Relaxed structures: Fm-3m Li2S(110) on P42/mnm SnO2(110)

3 cells of Li2S(110) on 3 of SnO2(110), with [1-1-2] along [1-10]; the film is strained by −1.9% and −3.0% in the plane and +1.2% along its normal. The learned potential PET-MAD placed the film on the substrate, for up to three pairs of terminations. DFT then relaxed up to 6 Å on each side of the interface, with the rest of the substrate held and the rest of the film rigid, and the same atoms of each slab alone.

The interface (54 Li, 72 O, 27 S and 36 Sn atoms), relaxed in r2SCAN+rVV10:
189
Lattice="0 6.7203 0 -9.6145 0 0 0 0 50.4" pbc="T T F"
O -6.411 0 6.55
O -3.206 0 6.55
O -0.001 0 6.55
O -8.012 2.111 7.724
O -4.807 2.111 7.724
O -1.602 2.111 7.724
O -8.013 4.6 7.721
O -4.808 4.6 7.721
O -1.603 4.6 7.721
Sn -8.012 6.716 7.716
Sn -4.808 6.716 7.716
Sn -1.603 6.716 7.716
Sn -6.411 3.356 7.986
Sn -3.206 3.356 7.986
Sn -0.001 3.356 7.986
O -9.613 6.716 9.163
O -6.408 6.716 9.163
O -3.203 6.716 9.163
O -6.41 3.359 9.979
O -3.205 3.359 9.979
O -0.001 3.359 9.979
Sn -6.41 6.718 11.21
Sn -3.205 6.718 11.21
Sn 0 6.718 11.21
O -8.012 1.313 11.257
O -4.807 1.313 11.257
O -1.602 1.313 11.257
Sn -8.012 3.358 11.299
Sn -4.808 3.358 11.299
Sn -1.603 3.358 11.299
O -8.012 5.403 11.258
O -4.807 5.403 11.258
O -1.603 5.403 11.258
O -6.41 3.36 12.556
O -3.205 3.36 12.556
O 0 3.36 12.556
O -6.41 0 13.304
O -3.205 0 13.304
O 0 0 13.304
Sn -8.012 0 14.61
Sn -4.807 0 14.61
Sn -1.602 0 14.61
O -8.012 2.054 14.61
O -4.807 2.054 14.61
O -1.602 2.054 14.61
Sn -6.41 3.36 14.61
Sn -3.205 3.36 14.61
Sn 0 3.36 14.61
O -8.012 4.666 14.61
O -4.807 4.666 14.61
O -1.602 4.666 14.61
O -6.41 0 15.916
O -3.205 0 15.916
O 0 0 15.916
O -6.41 3.36 16.664
O -3.205 3.36 16.664
O 0 3.36 16.664
Sn -6.41 0 17.97
Sn -3.205 0 17.97
Sn 0 0 17.97
O -8.012 1.306 17.97
O -4.807 1.306 17.97
O -1.602 1.306 17.97
Sn -8.012 3.36 17.97
Sn -4.807 3.36 17.97
Sn -1.602 3.36 17.97
O -8.012 5.414 17.97
O -4.807 5.414 17.97
O -1.602 5.414 17.97
O -6.41 3.36 19.276
O -3.205 3.36 19.276
O 0 3.36 19.276
O -6.41 0 20.024
O -3.205 0 20.024
O 0 0 20.024
Sn -8.028 0.003 21.302
Sn -4.78 0.016 21.299
O -8.024 2.056 21.293
O -4.789 2.062 21.262
O -1.608 2.067 21.312
Sn -6.404 3.346 21.328
Sn -3.209 3.369 21.346
Sn 0 3.365 21.32
O -8.008 4.672 21.331
Sn -1.609 0.018 21.365
O -4.806 4.681 21.36
O -1.606 4.681 21.36
O -6.389 0.104 22.545
O -3.212 0.056 22.689
O -0.004 0.07 22.661
O -6.384 3.219 23.351
O -3.229 3.27 23.411
O -0.009 3.301 23.365
O -7.958 5.399 24.304
Sn -6.398 6.694 24.505
Sn -1.599 3.29 24.697
Sn -8.019 3.358 24.665
O -1.639 5.347 24.684
O -4.799 5.454 24.666
Sn -9.575 6.577 24.724
Sn -4.83 3.375 24.764
Sn -3.203 6.718 24.8
O -1.56 1.221 24.871
O -7.917 1.257 24.902
O -4.859 1.292 24.852
O -6.475 3.787 25.872
O -9.611 3.092 26.011
O -3.177 3.382 26.059
Li -1.093 1.4 27.034
Li -8.186 1.615 27.092
S -9.198 6.157 27.099
Li -2.204 4.644 27.307
S -3.178 0.08 27.392
Li -3.914 2.439 27.583
Li -6.973 4.282 27.605
Li -5.463 0.09 27.956
S -6.187 2.151 28.126
S -2.945 3.509 29.63
Li -8.698 5.909 29.631
Li -2.207 1.221 29.732
Li -3.855 5.663 29.709
S -6.287 5.609 29.76
S -9.485 1.371 29.85
Li -5.413 3.396 29.861
Li -0.646 3.473 29.937
Li -7.108 1.231 29.956
S -3.058 0.128 31.73
Li -5.45 0.096 31.789
Li -0.634 0.213 31.793
Li -8.647 2.41 31.843
Li -3.809 2.388 31.789
Li -7.052 4.616 31.795
Li -2.236 4.622 31.781
S -9.447 4.684 31.77
S -6.219 2.367 31.888
S -9.447 1.27 33.834
Li -7.039 1.284 33.834
Li -2.239 1.256 33.834
Li -5.444 3.496 33.834
S -3.037 3.51 33.834
Li -0.63 3.524 33.834
Li -8.648 5.736 33.834
S -6.242 5.75 33.834
Li -3.834 5.764 33.834
Li -5.444 0.136 35.858
S -3.037 0.15 35.858
Li -0.63 0.164 35.858
Li -8.648 2.376 35.858
S -6.242 2.39 35.858
Li -3.834 2.404 35.858
S -9.447 4.63 35.858
Li -7.039 4.644 35.858
Li -2.239 4.616 35.858
S -9.447 1.27 37.883
Li -7.039 1.284 37.883
Li -2.239 1.256 37.883
Li -5.444 3.496 37.883
S -3.037 3.51 37.883
Li -0.63 3.524 37.883
Li -8.648 5.736 37.883
S -6.242 5.75 37.883
Li -3.834 5.764 37.883
Li -5.441 0.136 39.895
S -3.037 0.149 39.88
Li -0.632 0.163 39.894
Li -8.646 2.376 39.895
S -6.242 2.389 39.88
Li -3.837 2.403 39.894
S -9.447 4.63 39.88
Li -7.042 4.644 39.894
Li -2.236 4.616 39.895
Li -2.252 1.241 41.908
S -9.448 1.27 41.94
Li -7.03 1.296 41.906
Li -5.457 3.481 41.908
S -3.038 3.51 41.94
Li -0.621 3.536 41.906
Li -8.662 5.721 41.908
S -6.243 5.75 41.94
Li -3.825 5.777 41.906
Li -0.716 0.055 43.838
Li -5.366 0.238 43.843
Li -3.92 2.296 43.838
Li -8.571 2.479 43.843
Li -7.125 4.536 43.838
Li -2.161 4.719 43.843
S -3.039 0.148 43.916
S -6.243 2.388 43.916
S -9.448 4.628 43.916

The strained slab of Fm-3m Li2S(110) alone (54 Li and 27 S atoms), relaxed in r2SCAN+rVV10:
81
Lattice="0 6.7203 0 -9.6145 0 0 0 0 30.24" pbc="T T F"
Li -0.711 0.067 7.14
S -3.034 0.16 7.062
Li -5.362 0.25 7.136
Li -3.916 2.308 7.14
S -6.238 2.4 7.062
Li -8.566 2.49 7.136
Li -7.12 4.548 7.14
S -9.443 4.641 7.062
Li -2.157 4.731 7.136
S -9.443 1.282 9.038
S -3.033 3.522 9.038
S -6.238 5.762 9.038
Li -7.025 1.309 9.072
Li -2.245 1.254 9.071
Li -5.45 3.494 9.071
Li -0.615 3.549 9.072
Li -8.655 5.734 9.071
Li -3.82 5.789 9.072
Li -5.438 0.148 11.083
S -3.033 0.162 11.098
Li -0.628 0.174 11.084
Li -8.642 2.388 11.083
S -6.237 2.402 11.098
Li -3.833 2.415 11.084
S -9.442 4.642 11.098
Li -2.233 4.628 11.083
Li -7.038 4.655 11.084
S -9.442 1.282 13.096
Li -7.035 1.296 13.095
Li -2.234 1.268 13.095
Li -5.439 3.508 13.095
S -3.033 3.522 13.096
Li -0.625 3.536 13.095
Li -8.644 5.748 13.095
S -6.237 5.762 13.096
Li -3.83 5.776 13.095
Li -5.439 0.148 15.12
S -3.033 0.162 15.12
Li -0.625 0.176 15.12
Li -8.644 2.388 15.12
S -6.237 2.402 15.12
Li -3.83 2.416 15.12
S -9.442 4.642 15.12
Li -2.234 4.628 15.12
Li -7.035 4.656 15.12
S -9.442 1.282 17.145
Li -7.035 1.296 17.144
Li -2.234 1.268 17.145
Li -5.439 3.508 17.145
S -3.033 3.522 17.145
Li -0.625 3.536 17.144
Li -8.644 5.748 17.145
S -6.237 5.762 17.145
Li -3.83 5.776 17.144
S -3.033 0.162 19.142
S -6.238 2.402 19.142
S -9.442 4.642 19.142
Li -5.437 0.148 19.157
Li -0.628 0.175 19.156
Li -8.642 2.388 19.157
Li -3.833 2.416 19.156
Li -2.232 4.628 19.157
Li -7.037 4.656 19.156
S -9.443 1.282 21.202
Li -7.026 1.308 21.168
Li -2.247 1.253 21.17
Li -5.452 3.493 21.17
S -3.034 3.522 21.202
Li -0.616 3.548 21.168
Li -8.657 5.733 21.17
S -6.239 5.762 21.202
Li -3.821 5.789 21.168
Li -0.711 0.068 23.1
Li -5.362 0.251 23.104
Li -3.916 2.308 23.1
Li -8.567 2.491 23.104
Li -7.12 4.548 23.1
Li -2.157 4.731 23.104
S -3.034 0.16 23.178
S -6.239 2.4 23.178
S -9.444 4.64 23.178
